Relaxed structures from a DFT study of Zr on Si's site next to interstitial O in SiO2 (P3221)

They can include metastable forms, forms that only their symmetry keeps from distorting, and reference structures, such as a clean host or a free molecule. Many lattices were held, and may come from another functional. Learned potentials proposed many of the starting structures, and made any amorphous part.

A supercell with the defect (49 O, 23 Si and 1 Zr atoms), relaxed in r2SCAN:
73
Lattice="0 -8.5203 -5.416 0 8.5203 -5.416 9.8384 0 -5.416" pbc="T T T"
O 8.229 0.611 -14.113
O 8.804 3.069 -13.331
Si 9.726 -4.23 -12.641
O 6.49 -1.963 -12.556
Zr 7.162 -0.04 -12.616
Si 9.706 4.211 -12.629
O 8.732 5.364 -12.045
O 8.877 -3.086 -11.897
O 6.039 1.346 -11.866
O 3.411 -0.562 -11.453
O 5.547 3.801 -11.31
O 8.392 -0.555 -11.201
Si 8.645 6.488 -10.883
Si 3.803 -2.002 -10.833
Si 8.801 -2.018 -10.681
Si 6.119 2.421 -10.678
O 7.74 -5.887 -10.303
O 2.865 2.52 -10.224
O 7.647 2.602 -10.16
O 5.23 -1.847 -10.12
O 0.393 1.849 -9.775
O 2.723 -2.47 -9.728
O 7.62 5.974 -9.717
O 7.73 -2.562 -9.588
O 5.252 1.873 -9.427
Si 6.064 6.02 -9.321
Si 8.753 -6.474 -9.179
Si 1.266 -2.25 -9.08
Si 6.257 -2.314 -8.974
Si 8.651 2.056 -9.003
Si 3.72 2.02 -8.947
O 5.493 4.683 -8.639
O 0.74 -3.636 -8.46
O 3.166 0.614 -8.39
O 8.118 0.669 -8.382
O 5.729 -3.682 -8.298
O 5.723 7.257 -8.241
O 1.289 -1.133 -7.91
O 6.276 -1.136 -7.875
O 3.843 -5.468 -7.845
O 8.736 3.158 -7.818
O 3.656 3.098 -7.742
Si 4.698 4.248 -7.28
Si 4.693 -4.265 -7.202
Si 2.216 -0.002 -7.237
Si 7.201 0.011 -7.233
O 3.602 -3.154 -6.752
O 1.508 -7.375 -6.638
O 1.299 1.14 -6.566
O 6.274 1.138 -6.555
O 3.839 5.441 -6.623
O 0.934 -4.853 -6.166
O 5.718 3.676 -6.167
O 3.126 -0.652 -6.068
O 8.143 -0.644 -6.099
O 0.738 3.628 -5.987
Si 3.67 -2.072 -5.555
Si 1.429 -6.228 -5.503
Si 6.264 2.329 -5.468
Si 1.28 2.241 -5.379
O 5.233 -1.945 -5.164
O 2.762 2.449 -4.771
O 0.251 6.753 -4.82
O 0.426 -1.845 -4.631
O 5.289 1.853 -4.262
O 2.877 -2.573 -4.237
O 0.276 1.775 -4.204
Si 3.808 1.98 -3.633
Si 1.45 -2.347 -3.511
O 3.356 0.555 -3.026
O 0.91 -3.726 -2.885
O 1.55 -1.23 -2.352
Si 2.457 -0.017 -1.807

A supercell with the defect (49 O, 23 Si and 1 Zr atoms), relaxed in HSE06:
73
Lattice="0 -8.5203 -5.416 0 8.5203 -5.416 9.8384 0 -5.416" pbc="T T T"
O 8.221 0.628 -14.099
O 8.816 3.081 -13.345
Si 9.737 -4.23 -12.638
O 6.472 -1.944 -12.559
Zr 7.169 -0.041 -12.612
Si 9.713 4.211 -12.629
O 8.74 5.357 -12.042
O 8.888 -3.097 -11.887
O 6.068 1.339 -11.852
O 3.42 -0.571 -11.464
O 5.553 3.792 -11.314
O 8.398 -0.569 -11.215
Si 8.641 6.48 -10.887
Si 3.799 -2.006 -10.833
Si 8.798 -2.025 -10.68
Si 6.122 2.42 -10.673
O 7.724 -5.884 -10.294
O 2.847 2.516 -10.209
O 5.217 -1.853 -10.111
O 7.638 2.61 -10.138
O 0.372 1.844 -9.795
O 2.709 -2.463 -9.74
O 7.609 5.968 -9.732
O 7.717 -2.562 -9.599
O 5.239 1.877 -9.437
Si 6.06 6.022 -9.327
Si 8.745 -6.468 -9.182
Si 1.261 -2.242 -9.082
Si 6.254 -2.31 -8.975
Si 8.651 2.061 -8.997
Si 3.716 2.024 -8.944
O 5.49 4.694 -8.635
O 0.745 -3.622 -8.449
O 3.173 0.622 -8.378
O 8.126 0.678 -8.372
O 5.736 -3.671 -8.286
O 5.753 7.257 -8.243
O 3.862 -5.465 -7.853
O 1.292 -1.119 -7.923
O 6.284 -1.126 -7.887
O 8.751 3.163 -7.819
O 3.661 3.104 -7.747
Si 4.701 4.249 -7.281
Si 4.703 -4.266 -7.201
Si 2.22 -0.001 -7.237
Si 7.208 0.01 -7.234
O 3.608 -3.165 -6.748
O 1.519 -7.382 -6.632
O 1.308 1.133 -6.556
O 3.843 5.432 -6.614
O 6.286 1.131 -6.55
O 0.944 -4.862 -6.175
O 5.721 3.665 -6.18
O 3.123 -0.666 -6.077
O 8.145 -0.656 -6.107
O 0.734 3.616 -5.992
Si 3.664 -2.081 -5.558
Si 1.424 -6.235 -5.504
Si 6.259 2.325 -5.473
Si 1.275 2.235 -5.376
O 5.22 -1.946 -5.158
O 2.748 2.452 -4.758
O 0.236 6.751 -4.812
O 0.41 -1.848 -4.612
O 5.274 1.851 -4.281
O 2.862 -2.576 -4.249
O 0.265 1.773 -4.212
Si 3.805 1.984 -3.636
Si 1.448 -2.344 -3.508
O 3.36 0.564 -3.022
O 0.921 -3.718 -2.87
O 1.562 -1.225 -2.359
Si 2.466 -0.016 -1.808

A supercell with the defect (49 O, 23 Si and 1 Zr atoms), relaxed in PBEsol:
73
Lattice="0 -8.5203 -5.416 0 8.5203 -5.416 9.8384 0 -5.416" pbc="T T T"
O 8.215 0.621 -14.1
O 8.782 3.08 -13.317
O 6.587 -2.052 -12.742
Si 9.713 -4.234 -12.645
Zr 7.144 -0.049 -12.639
Si 9.701 4.224 -12.622
O 8.722 5.379 -12.036
O 8.822 -3.084 -11.934
O 6.035 1.32 -11.86
O 3.361 -0.548 -11.433
O 5.586 3.807 -11.336
O 8.359 -0.555 -11.218
Si 8.652 6.507 -10.866
Si 3.799 -1.993 -10.838
Si 8.792 -2.021 -10.698
Si 6.132 2.421 -10.682
O 7.751 -5.873 -10.319
O 5.277 -1.813 -10.203
O 2.88 2.526 -10.238
O 7.671 2.607 -10.177
O 0.404 1.843 -9.753
O 2.763 -2.483 -9.689
O 7.648 6.005 -9.675
O 7.75 -2.571 -9.57
O 5.269 1.875 -9.416
Si 8.752 -6.459 -9.175
Si 6.096 6.042 -9.199
Si 1.281 -2.258 -9.07
Si 6.253 -2.308 -9.001
Si 8.66 2.036 -9.009
Si 3.723 2.005 -8.949
O 5.45 4.653 -8.656
O 0.736 -3.66 -8.478
O 5.694 -3.687 -8.358
O 3.177 0.576 -8.417
O 8.112 0.638 -8.408
O 5.609 7.312 -8.159
O 1.296 -1.163 -7.868
O 6.246 -1.145 -7.871
O 3.823 -5.472 -7.824
O 8.731 3.128 -7.803
O 3.623 3.063 -7.716
Si 4.668 4.231 -7.278
Si 4.696 -4.257 -7.207
Si 2.243 -0.017 -7.225
Si 7.189 0.005 -7.237
O 1.477 -7.34 -6.664
O 3.62 -3.134 -6.732
O 1.31 1.137 -6.578
O 6.255 1.147 -6.572
O 3.81 5.447 -6.637
O 0.919 -4.813 -6.131
O 8.147 -0.618 -6.088
O 5.696 3.689 -6.143
O 3.179 -0.628 -6.044
O 0.745 3.64 -5.979
Si 1.425 -6.21 -5.5
Si 3.724 -2.059 -5.518
Si 6.26 2.331 -5.465
Si 1.294 2.24 -5.384
O 5.286 -1.945 -5.103
O 2.785 2.464 -4.782
O 0.284 6.776 -4.826
O 0.441 -1.849 -4.687
O 2.897 -2.56 -4.207
O 0.298 1.751 -4.199
O 5.311 1.836 -4.234
Si 3.812 1.978 -3.624
Si 1.443 -2.338 -3.525
O 3.352 0.539 -3.031
O 0.901 -3.727 -2.9
O 1.493 -1.211 -2.36
Si 2.423 -0.006 -1.811

A supercell with the defect (49 O, 23 Si and 1 Zr atoms), relaxed in RPBE:
73
Lattice="0 -8.5203 -5.416 0 8.5203 -5.416 9.8384 0 -5.416" pbc="T T T"
O 8.238 0.596 -14.12
O 8.749 3.064 -13.292
O 6.59 -2.048 -12.733
Si 9.709 -4.235 -12.648
Zr 7.159 -0.038 -12.637
Si 9.685 4.221 -12.623
O 8.708 5.39 -12.048
O 8.819 -3.073 -11.943
O 6.017 1.327 -11.881
O 3.343 -0.538 -11.426
O 5.599 3.818 -11.343
O 8.376 -0.532 -11.199
Si 8.659 6.515 -10.865
Si 3.797 -1.986 -10.834
Si 8.802 -2.011 -10.697
Si 6.139 2.422 -10.694
O 7.758 -5.872 -10.321
O 2.896 2.519 -10.258
O 5.286 -1.789 -10.212
O 7.69 2.601 -10.2
O 2.78 -2.49 -9.667
O 0.424 1.856 -9.722
O 7.664 5.997 -9.666
O 7.763 -2.573 -9.565
O 5.285 1.861 -9.418
Si 8.755 -6.464 -9.169
Si 6.104 6.046 -9.191
Si 1.285 -2.26 -9.067
Si 6.255 -2.307 -9.006
Si 3.731 1.993 -8.957
Si 8.667 2.031 -9.012
O 5.459 4.648 -8.647
O 0.735 -3.674 -8.492
O 5.691 -3.7 -8.382
O 3.184 0.557 -8.427
O 8.118 0.625 -8.415
O 5.6 7.328 -8.162
O 1.282 -1.168 -7.853
O 6.237 -1.152 -7.861
O 3.804 -5.471 -7.82
O 8.714 3.127 -7.8
O 3.617 3.055 -7.72
Si 4.661 4.228 -7.272
Si 4.694 -4.255 -7.214
Si 2.24 -0.016 -7.223
Si 7.186 0.006 -7.235
O 1.43 -7.348 -6.661
O 3.618 -3.123 -6.737
O 1.298 1.148 -6.591
O 6.239 1.149 -6.577
O 3.79 5.444 -6.632
O 0.921 -4.803 -6.126
O 8.154 -0.6 -6.078
O 5.687 3.696 -6.121
O 3.182 -0.609 -6.03
O 0.742 3.657 -5.972
Si 1.424 -6.208 -5.497
Si 3.73 -2.05 -5.512
Si 6.257 2.327 -5.456
Si 1.3 2.25 -5.387
O 5.299 -1.935 -5.105
O 2.803 2.482 -4.803
O 0.303 6.786 -4.838
O 0.463 -1.839 -4.704
O 2.909 -2.568 -4.196
O 0.32 1.747 -4.185
O 5.319 1.813 -4.214
Si 3.806 1.975 -3.624
Si 1.442 -2.351 -3.526
O 3.313 0.535 -3.042
O 0.884 -3.751 -2.925
O 1.462 -1.231 -2.345
Si 2.391 -0.011 -1.808
